Relaxed surfaces of InSn2Sb (I-42d)

Miller indices refer to the conventional cell with roughly a = 6.7 Å, c = 13.3 Å. A slab's termination, or an adsorbate's site, needn't be the most stable one. Unless it was free, the lattice is the bulk crystal's, which may come from another functional.

A (112) slab (6 In, 6 Sb and 12 Sn atoms), relaxed in r2SCAN+rVV10 with the first 8 atoms held:
24
Lattice="8.0292 0 0 0 9.2706 0 0 0 22.8831" pbc="T T F"
Sn 2.657 0.033 11.009
Sn 6.672 2.284 11.009
Sn 2.696 4.602 10.955
Sn 6.71 6.986 10.955
In 0 0 11.928
In 4.015 2.318 11.928
Sb 0 4.635 11.928
Sb 4.015 6.953 11.928
Sn 5.682 0.329 6.809
Sn 1.668 1.988 6.809
Sn 5.866 4.956 8.002
Sn 1.851 6.633 8.002
In 3.152 4.106 8.09
In 7.167 7.482 8.09
Sb 7.168 2.419 8.23
Sb 3.153 9.169 8.23
Sn 7.879 0.189 14.758
Sn 3.865 2.128 14.758
Sn 0.111 4.549 14.815
Sn 4.125 7.039 14.815
In 5.329 4.487 15.13
In 1.314 7.102 15.13
Sb 5.336 0.041 16.037
Sb 1.322 2.277 16.037

A (001) slab (4 In, 4 Sb and 8 Sn atoms), relaxed in r2SCAN+rVV10 with the first 8 atoms held:
16
Lattice="6.5553 0 0 0 6.5553 0 0 0 25.813" pbc="T T F"
Sb 3.278 0 10.448
In 0 3.278 10.448
Sn 4.917 1.686 12.087
Sn 1.639 4.869 12.087
Sb 0 0 13.726
In 3.278 3.278 13.726
Sn 1.686 1.639 15.365
Sn 4.869 4.917 15.365
Sb 2.739 3.655 7.037
In 0.708 5.652 7.745
Sn 1.575 1.653 8.764
Sn 4.732 4.704 8.764
Sb 6.21 2.84 16.903
In 2.497 6.12 17.133
Sn 5.154 0.19 17.862
Sn 0.646 4.793 18.875

A (101) slab (12 In, 12 Sb and 24 Sn atoms), relaxed in r2SCAN+rVV10:
48
Lattice="6.5553 0 0 0 14.6594 0 0 0 31.9302" pbc="T T F"
Sn 5.505 13.224 7.325
Sn 4.93 7.863 8.352
In 6.077 10.565 8.395
Sn 1.144 0.354 8.601
In 2.409 3.071 8.784
Sb 0.416 5.474 9.048
Sb 3.449 13.336 9.416
Sn 1.865 10.962 9.956
Sn 4.956 3.752 10.169
Sb 3.442 8.685 10.749
Sb 6.417 1.385 10.976
Sn 1.604 6.533 11.454
Sn 4.849 13.827 11.843
In 0.132 11.694 12.13
In 3.313 4.499 12.357
Sn 1.736 2.225 12.993
Sn 5.022 9.556 12.987
In 0.035 7.314 13.644
In 3.236 0.025 13.959
Sn 1.573 12.475 14.448
Sn 5 5.148 14.486
Sb 0.069 2.914 15.225
Sb 3.289 10.295 15.178
Sn 1.643 8.034 15.839
Sn 4.92 0.763 16.091
Sb 3.347 5.883 16.705
Sb 0.011 13.161 16.752
Sn 1.722 3.649 17.445
Sn 4.851 10.982 17.483
In 6.513 8.772 17.971
In 3.313 1.484 18.286
Sn 5.014 6.573 18.937
Sn 1.744 13.901 18.943
In 0.035 4.298 19.573
In 3.41 11.762 19.801
Sn 1.571 9.629 20.088
Sn 4.882 2.264 20.476
Sb 3.139 7.412 20.955
Sb 0.165 0.112 21.181
Sn 1.679 5.045 21.762
Sn 5.142 12.495 21.974
Sb 0.171 10.121 22.515
Sb 3.693 3.323 22.883
In 5.686 5.726 23.147
Sn 4.421 8.443 23.33
In 2.799 12.892 23.535
Sn 1.652 0.934 23.578
Sn 2.227 10.233 24.605

A (116) slab (12 In, 12 Sb and 24 Sn atoms), relaxed in r2SCAN+rVV10 with the first 16 atoms held:
48
Lattice="9.2706 0 0 0 15.3739 0 0 0 24.7317" pbc="T T F"
Sb 0 2.796 11.123
In 4.635 2.796 11.123
Sb 2.318 10.483 11.123
In 6.953 10.483 11.123
Sn 0.033 5.621 11.603
Sn 4.602 5.561 11.632
Sn 6.986 13.248 11.632
Sn 2.284 13.308 11.603
In 2.318 6.29 13.1
Sb 6.953 6.29 13.1
In 0 13.977 13.1
Sb 4.635 13.977 13.1
Sn 4.669 1.428 13.58
Sn 9.237 1.368 13.608
Sn 2.351 9.055 13.608
Sn 6.92 9.115 13.58
Sn 6.902 6.573 7.092
Sn 4.686 14.26 7.092
Sb 1.65 3.521 7.168
Sb 0.668 11.208 7.168
In 8.095 4.03 7.769
In 3.494 11.717 7.769
Sn 2.047 6.026 8.349
Sn 0.271 13.712 8.349
Sb 4.716 6.84 9.06
In 8.842 7.153 9.148
Sb 6.872 14.527 9.06
In 2.747 14.84 9.148
Sn 6.937 2.05 9.542
Sn 4.651 9.737 9.542
Sn 2.338 2.242 9.616
Sn 9.251 9.929 9.616
Sb 2.364 2.146 15.133
In 7.017 2.133 15.095
In 4.571 9.82 15.095
Sb 9.225 9.833 15.133
Sn 7.112 4.86 15.588
Sn 2.557 5.024 15.61
Sn 4.476 12.547 15.588
Sn 9.032 12.711 15.61
In 0.174 6.208 16.607
In 2.143 13.895 16.607
Sn 5.755 0.415 16.87
Sn 5.834 8.102 16.87
Sb 4.888 5.457 17.248
Sb 6.7 13.144 17.248
Sn 2.989 0.996 17.768
Sn 8.6 8.683 17.768

A (114) slab (8 In, 8 Sb and 16 Sn atoms), relaxed in r2SCAN+rVV10 with the first 16 atoms held:
32
Lattice="9.2706 0 0 4.6353 11.3546 0 0 0 23.7458" pbc="T T F"
Sn 11.555 6.652 9.846
Sb 2.318 3.786 9.866
In 6.953 3.786 9.866
Sn 6.986 6.597 9.885
Sb 4.635 7.571 11.204
In 9.271 7.571 11.204
Sn 4.669 10.437 11.185
Sn 9.237 10.382 11.223
In 2.318 0.001 12.542
Sb 6.953 0.001 12.542
Sn 6.92 2.867 12.523
Sn 2.351 2.813 12.561
In 4.635 3.786 13.88
Sb 9.271 3.786 13.88
Sn 4.602 6.598 13.899
Sn 9.304 6.652 13.861
Sn 11.455 10.669 6.753
Sb 6.304 7.824 7.384
In 3.475 8.334 7.823
Sn 9.276 3.348 8.186
Sn 6.53 10.514 8.198
Sn 4.617 2.975 8.284
Sb 4.647 0.064 8.578
In 8.66 0.566 8.613
In 11.585 7.826 14.813
Sn 7.303 10.293 15.151
Sn 11.923 10.536 15.299
Sb 6.985 7.422 15.417
In 0.477 0.554 16.01
Sn 5.914 2.442 15.959
Sn 8.729 3.156 16.696
Sb 9.566 11.235 16.707

A (211) slab (8 In, 8 Sb and 16 Sn atoms), relaxed in r2SCAN+rVV10 with the first 12 atoms held:
32
Lattice="8.0292 0 0 0.0011 12.2643 0 0 0 25.4675" pbc="T T F"
Sn 2.696 6.094 10.808
Sb 4.015 0.876 11.145
Sn 1.319 1.765 11.544
Sb 2.677 8.76 11.86
Sn 8.011 9.674 12.197
In 1.339 4.38 12.575
Sn 6.711 5.244 12.892
In 0 0 13.291
Sn 5.372 0.838 13.669
Sb 6.692 7.884 14.006
Sn 3.996 8.773 14.405
Sb 5.353 3.504 14.721
In 2.99 8.795 7.387
Sb 1.33 6.21 8.3
Sn 1.121 11.049 8.285
Sn 2.11 3.337 8.797
Sn 5.052 2.475 8.924
Sb 0.027 1.379 8.968
Sn 6.839 7.027 9.317
In 6.796 9.85 9.553
Sn 3.874 10.539 9.924
In 5.293 4.935 10.409
Sn 2.544 4.159 15.114
In 3.907 11.411 15.459
Sn 1.275 0.062 15.791
In 2.439 6.882 15.91
Sn 7.798 7.83 16.723
Sn 6.001 0.015 17.167
Sb 1.441 2.547 17.183
In 5.32 5.958 17.218
Sn 6.587 2.976 17.337
Sb 0.141 10.582 17.775

A (213) slab (10 In, 10 Sb and 20 Sn atoms), relaxed in r2SCAN+rVV10 with the first 14 atoms held:
40
Lattice="8.0292 0 0 2.676 14.4118 0 0 0 26.174" pbc="T T F"
In 4.015 11.182 11.091
Sn 4.034 1.53 11.378
Sb 8.029 13.418 11.7
Sn 8.01 3.752 12.039
Sb 1.339 1.242 12.309
Sn 3.996 5.924 12.631
In 5.353 3.479 12.917
Sn 8.049 8.175 13.187
In 1.339 5.715 13.526
Sn 4.034 10.475 13.813
Sb 5.353 7.951 14.135
Sn 8.01 12.697 14.474
Sb 9.368 10.188 14.743
Sn 1.32 0.458 15.065
Sn 6.795 2.833 7.328
Sb 6.801 12.943 7.764
Sn 2.447 5.279 7.963
Sn 6.623 6.942 8.458
In 6.155 0.353 8.616
In 4.137 3.015 8.559
Sn 2.433 0.627 8.74
Sb 8.025 4.513 9.315
Sb 4.092 6.691 9.893
Sn 2.528 9.026 10.168
Sn 6.706 11.412 10.156
In 7.759 8.744 10.38
Sn 2.887 13.728 10.481
In 5.35 12.393 15.419
Sn 5.083 2.825 15.641
In 6.639 0.465 15.9
Sn 1.088 4.682 16.16
Sb 2.549 2.333 16.86
Sn 5.377 7.067 16.881
In 2.553 6.886 17.143
Sb 6.555 4.532 17.415
Sn 9.389 9.473 17.526
In 6.531 9.513 17.776
Sn 8.436 13.104 17.992
Sn 5.466 12.059 18.237
Sb 2.541 11.561 19.049
